Relaxed structures from a DFT study of the aqueous cleavage of the Ge-O bond of GeCl3-OGeH3 (a cluster model of GeO2) by water; 3 further explicit waters

They can include metastable forms and fragments. Learned potentials proposed many of the starting structures.

The reactants' complex (3 Cl, 2 Ge, 11 H and 5 O atoms, singlet), relaxed in B3LYP-D4 in a continuum of water:
21
pbc="F F F"
Cl -2.918 -1.014 1.845
Ge -2.421 0.464 0.365
Cl -1.034 1.864 1.23
Cl -4.215 1.535 -0.168
O -1.727 -0.364 -0.999
Ge -1.33 0.204 -2.724
O 1.012 -1.207 2.494
O 0.612 -1.803 -0.183
O 2.514 0.995 1.793
O 2.105 0.411 -0.865
H -0.444 1.445 -2.567
H -0.604 -1.018 -3.287
H -2.682 0.497 -3.383
H 0.229 -0.901 2.976
H 1.554 -0.393 2.34
H -0.261 -1.45 -0.444
H 0.665 -1.647 0.79
H 2.424 0.867 0.815
H 3.461 0.894 1.974
H 1.567 -0.405 -0.7
H 1.493 1.026 -1.299

The products' complex (3 Cl, 2 Ge, 11 H and 5 O atoms, singlet), relaxed in B3LYP-D4 in a continuum of water:
21
pbc="F F F"
Cl 2.414 -3.088 -0.683
Ge 2.212 -0.992 -0.218
Cl 1.613 0.021 -2.024
Cl 4.133 -0.247 0.393
O -1.334 -1.058 0.427
Ge -1.759 -2.611 -0.449
O 1.098 -0.714 1.099
O 1.043 1.935 1.995
O -0.127 3.032 -0.227
O -1.965 1.162 -0.973
H -1.093 -2.566 -1.833
H -1.172 -3.701 0.454
H -3.291 -2.672 -0.544
H 1.103 0.987 1.741
H 0.111 -0.873 0.832
H 0.315 2.688 0.59
H 1.961 2.215 2.129
H -1.303 1.859 -0.73
H -0.545 3.863 0.042
H -1.583 -0.249 -0.1
H -1.832 1.007 -1.921

An intermediate (3 Cl, 2 Ge, 11 H and 5 O atoms, singlet), relaxed in B3LYP-D4 in a continuum of water:
21
pbc="F F F"
Cl 0.679 1.809 -2.729
Ge 0.485 1.689 -0.465
Cl 0.056 1.533 1.988
Cl 1.726 3.458 -0.082
O 1.269 0.083 -0.379
Ge 2.61 -0.476 0.762
O -1.31 -1.397 1.848
O -0.602 -1.724 -0.593
O -1.307 1.842 -0.616
O -2.392 -0.391 -1.822
H 3.501 -1.317 -0.162
H 1.932 -1.311 1.852
H 3.307 0.78 1.292
H 0.185 -1.085 -0.607
H -0.883 -2.006 2.472
H -1.34 -1.258 -1.149
H -0.916 -1.69 0.385
H -1.704 1.855 0.273
H -0.903 -0.521 2.025
H -2.296 -0.369 -2.788
H -2.096 0.496 -1.504

An intermediate (3 Cl, 2 Ge, 11 H and 5 O atoms, singlet), relaxed in B3LYP-D4 in a continuum of water:
21
pbc="F F F"
Cl -0.914 -1.946 2.914
Ge -1.05 -1.182 0.743
Cl -0.588 -3.156 -0.097
Cl -3.153 -0.583 0.964
O 0.244 0.02 0.931
Ge 0.596 1.127 2.358
O -1.229 -0.563 -1.178
O -1.398 2.073 -1.19
O 0.844 -1.089 -2.678
O 2.481 -0.47 -0.611
H 1.26 2.326 1.67
H -0.749 1.474 3.007
H 1.547 0.379 3.299
H -0.437 -0.781 -1.776
H -1.326 0.438 -1.208
H 1.557 -0.882 -2.019
H -2.309 2.405 -1.136
H 0.943 -0.43 -3.382
H 1.714 -0.306 -0.012
H 2.94 -1.232 -0.226
H -0.976 2.376 -0.37

An intermediate (3 Cl, 2 Ge, 11 H and 5 O atoms, singlet), relaxed in B3LYP-D4 in a continuum of water:
21
pbc="F F F"
Cl 3.069 0.793 -1.739
Ge 1.941 -0.921 -0.962
Cl 2.804 -2.374 -2.545
Cl 2.876 -2.026 0.694
O 1.124 0.273 0.362
Ge 0.627 0.027 2.154
O -2.062 -1.275 -0.041
O 0.263 -1.234 -1.527
O -0.226 2.169 -0.691
O -2.684 1.377 0.06
H 1.917 0.222 2.951
H 0.045 -1.384 2.238
H -0.401 1.143 2.342
H -1.207 -1.285 -0.53
H -1.847 -1.618 0.84
H -1.168 1.968 -0.435
H 0.256 -1.858 -2.272
H 0.602 1.049 -0.071
H -0.018 3.021 -0.277
H -2.523 0.399 0.038
H -3.388 1.534 -0.588
